Relaxed surfaces of AlGe2Si2As (P3m1)

Miller indices refer to the conventional cell with roughly a = 4.0 Å, c = 29.1 Å. A slab's termination, or an adsorbate's site, needn't be the most stable one. Unless it was free, the lattice is the bulk crystal's, which may come from another functional.

A (10-11) slab (18 Al, 18 As, 36 Ge and 36 Si atoms), relaxed in r2SCAN with the first 40 atoms held:
108
Lattice="7.9035 0 0 1.9759 29.3105 0 0 0 23.836" pbc="T T F"
Si 3.952 2.723 10.078
Si 7.903 2.723 10.078
Ge 3.952 5.111 10.359
Ge 7.903 5.111 10.359
Al 3.952 25.354 10.442
Al 7.903 25.354 10.442
As 3.952 27.753 10.724
As 7.903 27.753 10.724
Si 1.976 18.707 10.809
Si 5.928 18.707 10.809
As 1.976 21.065 11.086
As 5.928 21.065 11.086
Si 3.952 12.237 11.197
Si 7.903 12.237 11.197
Ge 3.952 14.625 11.477
Ge 7.903 14.625 11.477
Si 1.976 5.76 11.584
Si 5.928 5.76 11.584
Ge 1.976 8.149 11.865
Ge 5.928 8.149 11.865
Al 1.976 28.508 11.961
Al 5.928 28.508 11.961
Ge 3.952 1.665 12.251
Ge 7.903 1.665 12.251
Al 3.952 21.805 12.322
Al 7.903 21.805 12.322
As 3.952 24.205 12.604
As 7.903 24.205 12.604
Si 1.976 15.275 12.703
Si 5.928 15.275 12.703
Ge 1.976 17.664 12.983
Ge 5.928 17.664 12.983
Si 3.952 8.799 13.09
Si 7.903 8.799 13.09
Ge 3.952 11.187 13.371
Ge 7.903 11.187 13.371
Si 1.976 2.323 13.477
Si 5.928 2.323 13.477
Ge 1.976 4.711 13.758
Ge 5.928 4.711 13.758
As 1.968 28.506 6.868
As 5.942 28.478 6.888
Ge 5.919 4.686 7.086
As 7.897 21.723 7.342
As 3.93 21.757 7.331
Al 1.98 0.382 7.601
Al 5.931 0.395 7.686
Ge 2.086 4.927 7.801
Ge 2.038 15.156 7.763
Si 3.101 19.639 7.866
Si 8.743 19.627 7.916
Ge 4.004 8.555 8.028
Si 5.182 12.648 7.968
Si 7.821 5.911 8.09
Si 4.158 6.067 8.169
Si 2.913 13.065 8.484
Ge 5.879 14.779 8.56
Ge 1.982 2.569 8.718
Ge 5.926 2.619 8.696
Al 5.912 22.085 8.745
Al 1.967 22.046 8.761
Ge 7.931 8.148 8.936
Al 1.989 27.235 8.867
Al 5.916 27.202 8.881
As 5.923 24.747 9.117
As 1.979 24.82 9.091
Si 8.025 15.599 9.239
Si 3.858 15.772 9.28
Si 2.159 9.052 9.597
Si 5.821 9.072 9.617
Ge 7.927 18.039 9.555
Ge 3.928 18.153 9.57
Ge 1.96 11.464 9.965
Ge 5.919 11.482 9.985
Al 1.916 24.879 13.957
Al 5.988 24.885 13.959
As 1.976 27.467 14.238
Si 3.905 18.091 14.342
Si 7.942 18.089 14.295
As 5.922 27.489 14.259
As 7.899 20.52 14.486
Si 2.006 11.683 14.639
Si 5.901 11.81 14.648
As 3.956 20.722 14.594
Ge 2.003 14.066 14.852
Ge 5.932 14.267 14.91
Si 3.95 5.028 15.022
Al 3.938 28.78 14.971
Al 7.91 28.779 14.968
Si 7.906 5.073 15.071
Ge 3.955 7.467 15.335
Ge 7.909 7.607 15.307
Al 1.874 21.794 15.27
Al 6.029 21.797 15.278
Si 3.874 15.348 15.533
Si 8.017 15.275 15.596
Ge 1.804 1.767 15.876
Ge 6.075 1.762 15.875
Si 3.941 2.823 15.903
Si 5.861 8.727 15.941
Si 2.052 8.724 15.967
As 6.64 23.933 16.195
As 9.176 23.929 16.195
Ge 8.556 17.354 16.532
Ge 3.316 17.382 16.591
Si 7.889 3.21 16.779
Ge 2.626 10.815 16.844
Ge 5.285 10.822 16.803

A (10-11) slab (18 Al, 18 As, 36 Ge and 36 Si atoms), relaxed in r2SCAN with the first 40 atoms held:
108
Lattice="7.9035 0 0 1.9759 29.3105 0 0 0 23.836" pbc="T T F"
Si 3.952 2.723 10.078
Si 7.903 2.723 10.078
Ge 3.952 5.111 10.359
Ge 7.903 5.111 10.359
Al 3.952 25.354 10.442
Al 7.903 25.354 10.442
As 3.952 27.753 10.724
As 7.903 27.753 10.724
Si 1.976 18.707 10.809
Si 5.928 18.707 10.809
As 1.976 21.065 11.086
As 5.928 21.065 11.086
Si 3.952 12.237 11.197
Si 7.903 12.237 11.197
Ge 3.952 14.625 11.477
Ge 7.903 14.625 11.477
Si 1.976 5.76 11.584
Si 5.928 5.76 11.584
Ge 1.976 8.149 11.865
Ge 5.928 8.149 11.865
Al 1.976 28.508 11.961
Al 5.928 28.508 11.961
Ge 3.952 1.665 12.251
Ge 7.903 1.665 12.251
Al 3.952 21.805 12.322
Al 7.903 21.805 12.322
As 3.952 24.205 12.604
As 7.903 24.205 12.604
Si 1.976 15.275 12.703
Si 5.928 15.275 12.703
Ge 1.976 17.664 12.983
Ge 5.928 17.664 12.983
Si 3.952 8.799 13.09
Si 7.903 8.799 13.09
Ge 3.952 11.187 13.371
Ge 7.903 11.187 13.371
Si 1.976 2.323 13.477
Si 5.928 2.323 13.477
Ge 1.976 4.711 13.758
Ge 5.928 4.711 13.758
As 1.969 28.504 6.867
As 5.946 28.476 6.886
Ge 5.922 4.685 7.071
As 7.897 21.724 7.344
As 3.928 21.756 7.333
Al 1.983 0.379 7.597
Al 5.933 0.397 7.683
Ge 2.101 4.915 7.774
Ge 2.035 15.161 7.761
Si 3.1 19.64 7.869
Si 8.744 19.628 7.919
Ge 4.014 8.548 8.025
Si 5.178 12.648 7.968
Si 7.827 5.902 8.085
Si 4.17 6.063 8.165
Si 2.909 13.068 8.476
Ge 5.87 14.784 8.55
Ge 1.982 2.566 8.715
Ge 5.926 2.623 8.692
Al 5.911 22.094 8.745
Al 1.967 22.061 8.761
Ge 7.941 8.15 8.905
Al 1.989 27.235 8.867
Al 5.917 27.204 8.882
As 5.923 24.747 9.115
As 1.98 24.819 9.091
Si 8.023 15.599 9.244
Si 3.852 15.774 9.28
Si 2.172 9.051 9.596
Si 5.827 9.07 9.618
Ge 7.926 18.039 9.554
Ge 3.927 18.153 9.57
Ge 1.963 11.466 9.96
Ge 5.919 11.483 9.981
Al 1.915 24.905 13.953
Al 5.99 24.91 13.955
As 1.976 27.49 14.245
Si 7.942 18.073 14.298
Si 3.908 18.168 14.329
As 5.924 27.502 14.257
As 7.897 20.509 14.481
Si 2.002 11.678 14.64
Si 5.901 11.809 14.648
As 3.955 20.736 14.602
Ge 1.983 14.058 14.854
Ge 5.93 14.263 14.911
Si 3.951 4.986 15.039
Al 3.944 28.818 14.986
Al 7.907 28.821 14.982
Si 7.906 5.066 15.076
Ge 3.957 7.413 15.326
Ge 7.912 7.592 15.304
Al 1.857 21.796 15.274
Al 6.044 21.797 15.287
Si 3.859 15.302 15.585
Si 8.004 15.286 15.593
Ge 1.876 1.813 15.869
Ge 6.013 1.81 15.872
Si 5.851 8.697 15.931
Si 2.066 8.696 15.951
As 6.638 23.939 16.192
As 9.176 23.934 16.19
Si 3.948 2.964 16.385
Ge 3.292 17.37 16.539
Ge 8.532 17.365 16.552
Si 7.894 3.159 16.747
Ge 2.62 10.791 16.831
Ge 5.269 10.793 16.775

A (11-20) slab (18 Al, 18 As, 36 Ge and 36 Si atoms), relaxed in r2SCAN:
108
Lattice="6.8446 0 0 0 29.11 0 0 0 23.7994" pbc="T T F"
Ge 4.443 18.518 6.65
As 6.762 21.568 6.632
As 2.21 24.908 6.616
As 4.505 28.224 6.617
Ge 2.237 5.803 6.743
Ge 2.167 15.351 6.731
Ge 4.503 8.967 6.775
Ge 6.755 12.161 6.76
Ge 0.104 2.478 6.996
Al 1.995 22.624 7.328
Al 4.294 25.928 7.31
Al 6.586 0.052 7.396
Si 4.322 6.705 7.539
Si 6.576 9.9 7.537
Si 1.98 13.099 7.534
Si 4.231 16.282 7.519
Si 6.512 19.397 7.468
Si 2.115 3.557 7.572
Si 3.533 19.156 8.829
Al 5.775 22.365 8.752
Al 1.235 25.631 8.766
Al 3.537 28.966 8.784
Si 1.261 6.42 8.917
Si 3.52 9.634 8.914
Si 5.784 12.838 8.9
Si 1.217 16.018 8.883
As 3.474 21.549 8.92
As 5.767 24.815 8.887
As 1.253 28.072 8.932
Ge 3.568 2.345 8.989
Si 5.808 3.24 8.965
Ge 5.838 5.63 8.988
Ge 1.258 8.826 8.972
Ge 3.518 12.036 8.972
Ge 5.781 15.24 8.966
Ge 1.23 18.426 8.961
As 0.034 21.587 10.841
As 4.646 28.11 10.842
Ge 0.106 2.362 10.92
Si 2.362 3.217 10.929
Ge 2.376 5.627 10.899
Si 4.644 6.451 10.945
Ge 4.634 8.859 10.905
Si 0.063 9.66 10.928
Ge 0.055 12.068 10.893
Si 2.334 12.858 10.933
Ge 2.326 15.266 10.888
Si 4.609 16.048 10.933
Ge 4.616 18.455 10.872
Si 0.061 19.208 10.933
Al 2.346 22.404 10.936
As 2.331 24.837 10.853
Al 4.642 25.669 10.924
Al 0.103 28.971 10.948
Ge 3.528 2.362 12.879
Si 5.785 3.217 12.871
Ge 5.798 5.627 12.901
Si 1.222 6.451 12.854
Ge 1.211 8.859 12.894
Si 3.485 9.66 12.871
Ge 3.477 12.068 12.907
Si 5.756 12.858 12.866
Ge 5.749 15.266 12.912
Si 1.186 16.048 12.867
Ge 1.194 18.455 12.927
Si 3.484 19.208 12.867
Al 5.768 22.404 12.864
As 5.754 24.837 12.946
Al 1.22 25.669 12.875
Al 3.526 28.971 12.851
As 3.457 21.587 12.959
As 1.223 28.11 12.958
Ge 0.145 2.345 14.81
Si 2.386 3.24 14.834
Ge 2.416 5.63 14.811
Ge 4.681 8.826 14.827
Ge 0.095 12.036 14.827
Ge 2.359 15.24 14.834
Ge 4.652 18.426 14.839
Si 4.683 6.42 14.883
Si 0.098 9.634 14.886
Si 2.362 12.838 14.899
Si 4.639 16.018 14.917
As 0.052 21.549 14.88
As 2.345 24.815 14.913
As 4.675 28.072 14.868
Si 0.111 19.156 14.97
Al 2.352 22.365 15.047
Al 4.658 25.631 15.034
Al 0.115 28.966 15.016
Si 5.537 3.557 16.228
Si 0.899 6.705 16.261
Si 3.154 9.9 16.262
Si 5.402 13.099 16.265
Si 0.809 16.282 16.28
Si 3.09 19.397 16.332
Al 3.163 0.052 16.403
Al 5.417 22.624 16.471
Al 0.872 25.928 16.49
Ge 3.526 2.478 16.804
Ge 1.08 8.967 17.024
Ge 3.333 12.161 17.039
Ge 5.659 5.803 17.056
Ge 5.589 15.351 17.068
Ge 1.021 18.518 17.15
As 3.34 21.568 17.167
As 5.632 24.908 17.183
As 1.083 28.224 17.182

A (10-11) slab (18 Al, 18 As, 36 Ge and 36 Si atoms), relaxed in r2SCAN with the first 42 atoms held:
108
Lattice="7.9035 0 0 1.9759 29.3105 0 0 0 24.1167" pbc="T T F"
Si 3.952 2.723 10.078
Si 7.903 2.723 10.078
Ge 3.952 5.111 10.359
Ge 7.903 5.111 10.359
Al 3.952 25.354 10.442
Al 7.903 25.354 10.442
As 3.952 27.753 10.724
As 7.903 27.753 10.724
Si 1.976 18.707 10.809
Si 5.928 18.707 10.809
As 1.976 21.065 11.086
As 5.928 21.065 11.086
Si 3.952 12.237 11.197
Si 7.903 12.237 11.197
Ge 3.952 14.625 11.477
Ge 7.903 14.625 11.477
Si 1.976 5.76 11.584
Si 5.928 5.76 11.584
Ge 1.976 8.149 11.865
Ge 5.928 8.149 11.865
Al 1.976 28.508 11.961
Al 5.928 28.508 11.961
Ge 3.952 1.665 12.251
Ge 7.903 1.665 12.251
Al 3.952 21.805 12.322
Al 7.903 21.805 12.322
As 3.952 24.205 12.604
As 7.903 24.205 12.604
Si 1.976 15.275 12.703
Si 5.928 15.275 12.703
Ge 1.976 17.664 12.983
Ge 5.928 17.664 12.983
Si 3.952 8.799 13.09
Si 7.903 8.799 13.09
Ge 3.952 11.187 13.371
Ge 7.903 11.187 13.371
Si 1.976 2.323 13.477
Si 5.928 2.323 13.477
Ge 1.976 4.711 13.758
Ge 5.928 4.711 13.758
Al 1.976 24.955 13.84
Al 5.928 24.955 13.84
As 1.938 28.387 6.99
As 5.96 28.407 6.985
Ge 2.031 4.444 7.262
As 7.91 21.627 7.364
As 3.973 21.657 7.355
Al 2.68 26.231 7.588
Al 5.227 26.254 7.596
Ge 5.87 15.141 7.781
Si 2.727 12.604 7.912
Si 4.802 19.568 7.891
Si 7.064 19.565 7.952
Ge 3.876 8.605 8.116
Al 3.949 28.99 8.307
Si 0.741 6.172 8.379
Si 3.234 6.249 8.408
Al 7.901 28.691 8.389
Ge 7.946 8.447 8.55
Si 4.999 13.039 8.47
Ge 2.045 14.727 8.569
Ge 1.979 2.231 8.764
Al 1.991 22.064 8.759
Al 5.934 22.133 8.761
Si 7.797 15.579 9.249
As 1.939 24.543 9.2
As 5.964 24.599 9.224
Ge 5.933 1.721 9.281
Si 4.05 15.754 9.289
Si 5.81 9.011 9.602
Ge 7.89 18.004 9.573
Ge 3.966 18.119 9.588
Si 2.051 9.138 9.651
Ge 5.942 11.439 9.957
Ge 1.994 11.534 9.992
As 5.917 27.431 14.24
Si 3.986 18.094 14.288
Si 7.865 18.215 14.311
As 2.009 27.467 14.274
As 3.938 20.508 14.49
Si 5.9 11.657 14.648
As 7.906 20.738 14.608
Si 2.006 11.794 14.656
Ge 5.937 14.039 14.853
Ge 1.982 14.247 14.909
Al 7.895 28.611 14.948
Si 3.961 5.005 15.043
Al 3.993 28.737 15.007
Si 7.871 5.302 15.053
Ge 3.975 7.432 15.322
Ge 7.913 7.765 15.296
Al 2.093 21.807 15.289
Al 5.801 21.801 15.271
Si 4.056 15.277 15.591
Si 7.815 15.278 15.588
Ge 5.869 1.603 15.776
Ge 2.238 1.757 15.892
Si 2.114 8.756 15.947
Si 5.824 8.766 15.981
As 2.68 23.974 16.103
As 5.228 23.965 16.1
Si 7.944 2.57 16.425
Ge 4.584 17.356 16.527
Ge 7.24 17.353 16.496
Si 4.209 3.197 16.706
Ge 2.645 10.853 16.818
Ge 5.286 10.858 16.881
Ge 6.996 4.529 17.282

A (10-11) slab (18 Al, 18 As, 36 Ge and 36 Si atoms), relaxed in r2SCAN with the first 42 atoms held:
108
Lattice="7.9035 0 0 1.9759 29.3105 0 0 0 24.1167" pbc="T T F"
Si 3.952 2.723 10.078
Si 7.903 2.723 10.078
Ge 3.952 5.111 10.359
Ge 7.903 5.111 10.359
Al 3.952 25.354 10.442
Al 7.903 25.354 10.442
As 3.952 27.753 10.724
As 7.903 27.753 10.724
Si 1.976 18.707 10.809
Si 5.928 18.707 10.809
As 1.976 21.065 11.086
As 5.928 21.065 11.086
Si 3.952 12.237 11.197
Si 7.903 12.237 11.197
Ge 3.952 14.625 11.477
Ge 7.903 14.625 11.477
Si 1.976 5.76 11.584
Si 5.928 5.76 11.584
Ge 1.976 8.149 11.865
Ge 5.928 8.149 11.865
Al 1.976 28.508 11.961
Al 5.928 28.508 11.961
Ge 3.952 1.665 12.251
Ge 7.903 1.665 12.251
Al 3.952 21.805 12.322
Al 7.903 21.805 12.322
As 3.952 24.205 12.604
As 7.903 24.205 12.604
Si 1.976 15.275 12.703
Si 5.928 15.275 12.703
Ge 1.976 17.664 12.983
Ge 5.928 17.664 12.983
Si 3.952 8.799 13.09
Si 7.903 8.799 13.09
Ge 3.952 11.187 13.371
Ge 7.903 11.187 13.371
Si 1.976 2.323 13.477
Si 5.928 2.323 13.477
Ge 1.976 4.711 13.758
Ge 5.928 4.711 13.758
Al 1.976 24.955 13.84
Al 5.928 24.955 13.84
As 1.938 28.387 6.988
As 5.959 28.408 6.982
Ge 2.054 4.407 7.222
As 7.908 21.625 7.367
As 3.974 21.657 7.356
Al 2.678 26.23 7.585
Al 5.225 26.253 7.588
Ge 5.87 15.155 7.768
Si 2.728 12.619 7.909
Si 4.803 19.577 7.906
Si 7.069 19.557 7.943
Ge 3.865 8.586 8.092
Al 3.947 28.986 8.31
Si 0.742 6.125 8.351
Si 3.22 6.228 8.404
Al 7.901 28.689 8.386
Si 4.998 13.056 8.466
Ge 2.039 14.745 8.552
Ge 7.951 8.371 8.676
Ge 1.98 2.228 8.763
Al 1.991 22.064 8.762
Al 5.937 22.138 8.765
Si 7.792 15.578 9.247
As 1.939 24.543 9.198
As 5.964 24.603 9.22
Ge 5.933 1.717 9.283
Si 4.05 15.749 9.285
Si 5.785 9.014 9.6
Ge 7.89 18.003 9.573
Ge 3.966 18.115 9.589
Si 2.074 9.155 9.657
Ge 5.939 11.447 9.95
Ge 1.994 11.548 9.984
As 5.917 27.426 14.238
Si 3.986 18.092 14.292
Si 7.865 18.206 14.315
As 1.998 27.465 14.274
As 3.938 20.512 14.488
Si 5.901 11.665 14.647
As 7.904 20.742 14.606
Si 2.006 11.803 14.654
Ge 5.938 14.047 14.851
Ge 1.983 14.254 14.908
Si 7.877 5.31 15.047
Al 7.886 28.617 14.956
Al 3.987 28.711 15.011
Si 3.96 4.996 15.051
Ge 3.971 7.425 15.318
Ge 7.909 7.769 15.293
Al 2.092 21.812 15.285
Al 5.8 21.808 15.266
Si 4.058 15.279 15.596
Si 7.816 15.289 15.58
Ge 5.84 1.611 15.783
Ge 2.231 1.731 15.873
Si 2.112 8.755 15.942
Si 5.815 8.766 15.977
As 2.68 23.979 16.104
As 5.226 23.971 16.101
Si 7.94 2.548 16.402
Ge 4.587 17.363 16.533
Ge 7.249 17.363 16.51
Si 4.159 3.186 16.734
Ge 2.646 10.85 16.812
Ge 5.285 10.857 16.878
Ge 7.049 4.527 17.267

A (10-10) slab (18 Al, 18 As, 36 Ge and 36 Si atoms), relaxed in r2SCAN with the first 36 atoms held:
108
Lattice="7.9035 0 0 0 29.11 0 0 0 23.0462" pbc="T T F"
Si 1.976 6.471 10.382
Si 5.928 6.471 10.382
Ge 1.976 8.876 10.382
Ge 5.928 8.876 10.382
Si 1.976 16.051 10.382
Si 5.928 16.051 10.382
Ge 1.976 18.456 10.382
Ge 5.928 18.456 10.382
Al 1.976 25.797 10.382
Al 5.928 25.797 10.382
As 1.976 28.213 10.382
As 5.928 28.213 10.382
Al 0 -0.003 11.523
Al 3.952 -0.003 11.523
Ge 0 2.481 11.523
Ge 3.952 2.481 11.523
Si 0 9.664 11.523
Si 3.952 9.664 11.523
Ge 0 12.069 11.523
Ge 3.952 12.069 11.523
Si 0 19.238 11.523
Si 3.952 19.238 11.523
As 0 21.613 11.523
As 3.952 21.613 11.523
Si 1.976 3.278 12.664
Si 5.928 3.278 12.664
Ge 1.976 5.682 12.664
Ge 5.928 5.682 12.664
Si 1.976 12.857 12.664
Si 5.928 12.857 12.664
Ge 1.976 15.262 12.664
Ge 5.928 15.262 12.664
Al 1.976 22.492 12.664
Al 5.928 22.492 12.664
As 1.976 24.908 12.664
As 5.928 24.908 12.664
Ge 0.067 9.07 6.601
As 0.055 28.38 6.6
As 3.922 28.393 6.603
Ge 0.026 18.612 6.738
Si 3.217 6.502 7.012
Si 3.194 16.142 7.117
Al 4.654 26.294 7.415
Al 7.21 26.288 7.413
Si 0.968 7.086 7.498
Ge 3.818 8.703 7.497
Ge 3.849 18.339 7.515
Si 0.94 16.612 7.578
Ge 1.965 12.26 7.732
As 5.899 21.628 7.841
As 1.95 21.822 7.872
Al 5.944 28.946 7.902
Si 6.018 9.546 8.034
Al 1.986 28.87 7.966
Si 1.859 9.888 8.114
Si 5.997 19.274 8.094
Si 1.864 19.5 8.09
Ge 2.021 2.206 8.542
Ge 5.962 2.253 8.54
Ge 5.905 11.886 8.555
Al 3.959 22.364 9.112
Al 7.848 22.375 9.101
Si 0.054 3.342 9.232
Ge 3.936 5.734 9.215
Ge 7.901 5.73 9.215
Si 0.121 12.831 9.191
Si 3.813 12.836 9.213
Ge 7.874 15.227 9.248
Si 3.978 3.343 9.251
Ge 3.945 15.243 9.25
As 0.02 24.878 9.264
As 3.928 24.876 9.259
Ge 7.802 8.848 13.834
Ge 4.058 8.852 13.831
Si 3.985 16.015 13.831
Si 7.869 16.012 13.836
Ge 4.077 18.446 13.82
Ge 7.787 18.442 13.817
Si 3.968 6.403 13.852
Si 7.887 6.401 13.855
Al 0.067 25.635 13.943
Al 3.885 25.633 13.944
As 0.052 28.174 13.905
As 3.905 28.171 13.905
Al 5.929 0.195 14.488
Si 1.976 9.821 14.493
Al 1.979 0.381 14.582
Si 1.978 19.008 14.816
Ge 5.924 11.759 14.913
Ge 5.93 2.557 15.003
Ge 1.97 12.168 15.011
As 1.974 21.377 14.962
As 5.927 21.628 15.031
Ge 1.975 2.816 15.064
Si 5.931 9.395 15.289
Si 5.935 19.088 15.297
Si 4.072 3.948 15.545
Si 7.784 3.952 15.549
Si 4.122 13.208 15.466
Si 7.721 13.212 15.466
Al 0.104 22.731 15.608
Al 3.845 22.729 15.608
Ge 4.599 15.394 16.133
Ge 7.236 15.4 16.135
Ge 4.596 6.117 16.271
Ge 7.239 6.124 16.268
As 0.705 24.954 16.278
As 3.244 24.952 16.279

A (0001) slab (3 Al, 3 As, 6 Ge and 6 Si atoms), relaxed in r2SCAN with the first 10 atoms held:
18
Lattice="3.9517 0 0 -1.9759 3.4223 0 0 0 40.6259" pbc="T T F"
Ge 0 0 13.347
Si 0 2.282 14.135
Ge 0 2.282 16.54
Si 1.976 1.141 17.329
Ge 1.976 1.141 19.734
Si 0 0 20.516
As 0 0 22.89
Al 0 2.282 23.769
As 0 2.282 26.186
Al 1.976 1.141 27.075
Ge 0 2.282 7.063
Si 1.976 1.141 7.732
Ge 1.976 1.141 10.161
Si 0 0 10.936
As 1.976 1.141 29.504
Al 0 0 30.371
Ge 0 0 32.874
Si 0 2.282 33.482

A (11-21) slab (18 Al, 18 As, 36 Ge and 36 Si atoms), relaxed in r2SCAN with the first 40 atoms held:
108
Lattice="6.8446 0 0 3.4223 29.177 0 0 0 25.5852" pbc="T T F"
Ge 6.845 2.208 10.686
Si 2.282 3.003 10.74
Ge 2.282 5.402 10.903
Si 4.563 6.188 10.956
Ge 4.563 8.588 11.119
Si 6.845 9.374 11.172
Ge 6.845 11.774 11.335
Si 2.282 12.56 11.389
Ge 2.282 14.959 11.551
Si 4.563 15.747 11.605
Ge 4.563 18.146 11.768
Si 6.845 18.926 11.821
As 6.845 21.295 11.981
Al 9.126 22.173 12.041
As 9.126 24.583 12.205
Al 4.563 25.47 12.265
As 4.563 27.88 12.428
Al 6.845 28.773 12.489
Ge 3.422 2.074 12.657
Si 5.704 2.869 12.711
Ge 5.704 5.268 12.874
Si 1.141 6.054 12.927
Ge 1.141 8.454 13.09
Si 3.422 9.241 13.144
Ge 3.422 11.64 13.307
Si 5.704 12.427 13.36
Ge 5.704 14.826 13.523
Si 7.985 15.613 13.576
Ge 7.985 18.012 13.739
Si 3.422 18.793 13.792
As 3.422 21.161 13.953
Al 5.704 22.039 14.012
As 5.704 24.449 14.176
Al 7.985 25.336 14.236
As 7.985 27.747 14.4
Al 3.422 28.639 14.46
Ge 6.845 1.94 14.629
Si 2.282 2.736 14.683
Ge 2.282 5.134 14.845
Si 4.563 5.92 14.899
Ge 4.345 8.876 6.949
Ge 2.427 4.914 7.138
Ge 6.657 12.093 7.206
Ge 2.094 15.328 7.398
Ge 4.382 18.525 7.545
Si 4.137 6.529 7.635
Si 6.445 9.757 7.789
As 6.7 21.604 7.766
Si 1.886 13.013 8.027
As 8.981 24.962 7.98
Si 4.16 16.223 8.245
As 4.361 28.292 8.182
Si 6.445 19.363 8.428
Ge 3.238 2.666 8.504
Al 8.781 22.613 8.513
Al 4.228 25.933 8.711
Al 3.012 0.127 8.867
Ge 5.846 5.573 8.938
Si 1.31 6.247 8.925
Ge 1.209 8.658 9.135
Si 5.377 3.304 9.243
Si 3.469 9.493 9.162
Ge 3.463 11.888 9.376
Si 5.734 12.688 9.39
Ge 5.737 15.088 9.59
Si 8.021 15.871 9.598
Ge 8.031 18.282 9.814
Si 3.494 19.02 9.771
Al 5.741 22.25 9.95
As 3.433 21.423 9.999
As 5.709 24.719 10.202
Al 8.008 25.589 10.162
As 7.948 28.076 10.372
Al 3.432 28.889 10.417
Ge 4.671 8.311 15.066
Si 6.988 9.026 15.219
Ge 6.905 11.449 15.277
Si 2.315 12.288 15.357
Ge 2.314 14.691 15.48
Si 4.597 15.465 15.579
Ge 4.609 17.884 15.692
Si 6.918 18.603 15.838
As 6.856 21.014 15.934
Al 9.165 21.819 16.1
As 9.128 24.297 16.179
Al 4.602 25.09 16.317
Ge 6.019 4.801 16.354
As 4.606 27.548 16.361
Al 6.866 28.501 16.545
Si 3.073 9.196 16.572
Ge 3.228 1.84 16.668
Si 5.548 2.542 16.657
Si 5.329 12.424 16.745
Si 1.309 5.448 17.029
Si 7.592 15.64 16.973
Si 3.03 18.773 17.215
Ge 1.118 8.045 17.338
Ge 3.241 11.445 17.454
Al 5.376 21.997 17.579
Ge 5.525 14.634 17.68
Al 7.675 25.33 17.821
Ge 7.811 17.823 17.98
Al 10.009 28.536 18.005
Ge 0.451 1.782 18.08
As 3.29 20.901 18.178
Si 2.148 3.411 18.319
As 5.583 24.258 18.422
As 7.875 27.616 18.652

A (0 1 -1 12) slab (18 Al, 18 As, 36 Ge and 36 Si atoms), relaxed in r2SCAN with the first 36 atoms held:
108
Lattice="3.9517 0 0 0 50.3383 0 0 0 24.0399" pbc="T T F"
Ge 0 7.019 10.918
Si 1.976 8.411 10.927
Ge 0 12.593 10.945
As 0 1.342 11.036
Al 1.976 2.79 10.965
Si 1.976 13.979 10.962
Ge 0 18.162 10.979
Si 1.976 19.549 10.995
Ge 0 23.732 11.012
Si 1.976 25.118 11.029
Ge 0 29.301 11.046
Al 1.976 47.492 11.027
Si 1.976 30.688 11.062
Ge 0 34.871 11.079
Si 1.976 36.253 11.101
As 0 40.419 11.143
Al 1.976 41.858 11.085
As 0 46.047 11.093
Al 0 5.582 12.945
Ge 1.976 9.811 12.897
Si 0 11.203 12.906
Ge 1.976 15.385 12.924
Si 0 16.771 12.941
As 1.976 4.134 13.015
Ge 1.976 20.954 12.958
Si 0 22.341 12.974
Ge 1.976 26.524 12.991
Si 0 27.91 13.008
Ge 1.976 32.093 13.025
Si 0 33.48 13.041
Al 0 50.284 13.006
Ge 1.976 37.663 13.058
Si 0 39.045 13.08
As 1.976 43.211 13.122
Al 0 44.65 13.064
As 1.976 48.839 13.072
Ge 0 1.366 6.787
Ge 0 6.974 6.761
Ge 0 12.505 6.782
Ge 0 18.044 6.822
As 0 45.849 6.831
Ge 0 23.598 6.858
Ge 0 29.123 6.85
As 0 34.547 6.919
As 0 40.192 6.881
Si 1.976 2.493 7.499
Si 1.976 8.11 7.475
Al 1.976 41.398 7.544
Al 1.976 47.061 7.5
Si 1.976 13.626 7.558
Si 1.976 19.163 7.613
Si 1.976 30.231 7.644
Al 1.976 35.726 7.614
Si 1.976 24.715 7.656
Al 0 0.054 8.931
Si 0 5.716 8.88
Si 0 11.286 8.91
Ge 1.976 4.338 8.959
Ge 1.976 9.907 9.003
Ge 1.976 15.465 9.04
Si 0 16.844 8.955
Si 0 22.406 8.995
Si 0 27.976 9.027
Al 0 44.716 9
As 1.976 48.91 9.024
Ge 1.976 21.024 9.066
Ge 1.976 26.588 9.095
Ge 1.976 32.096 9.105
Si 0 33.481 9.087
As 1.976 37.608 9.141
Al 0 39.066 9.058
As 1.976 43.248 9.08
Si 1.976 13.874 14.834
Ge 0 12.543 14.909
Ge 0 18.132 14.937
Si 1.976 19.495 14.892
Si 1.976 25.06 14.927
As 0 1.359 15.023
As 0 6.99 14.963
Al 1.976 8.426 15.023
Ge 0 23.694 14.973
Ge 0 29.267 14.999
Si 1.976 30.633 14.966
Ge 0 34.863 15.021
Si 1.976 36.23 15.003
Ge 0 40.494 15.031
Al 1.976 2.81 15.107
Si 1.976 41.901 15.123
As 0 46.055 15.089
Al 1.976 47.53 15.185
Ge 1.976 15.73 16.296
Ge 1.976 21.326 16.371
Ge 1.976 26.9 16.394
Ge 1.976 32.49 16.406
Ge 1.976 38.132 16.408
Si 0 44.154 16.46
Al 0 5.185 16.552
Al 0 10.706 16.551
Al 0 49.897 16.61
Si 0 16.863 17.021
Si 0 22.467 17.091
Si 0 28.04 17.116
Si 0 33.631 17.129
Si 0 39.263 17.136
As 1.976 9.541 17.243
As 1.976 4.01 17.253
Ge 1.976 43.058 17.279
As 1.976 48.714 17.323
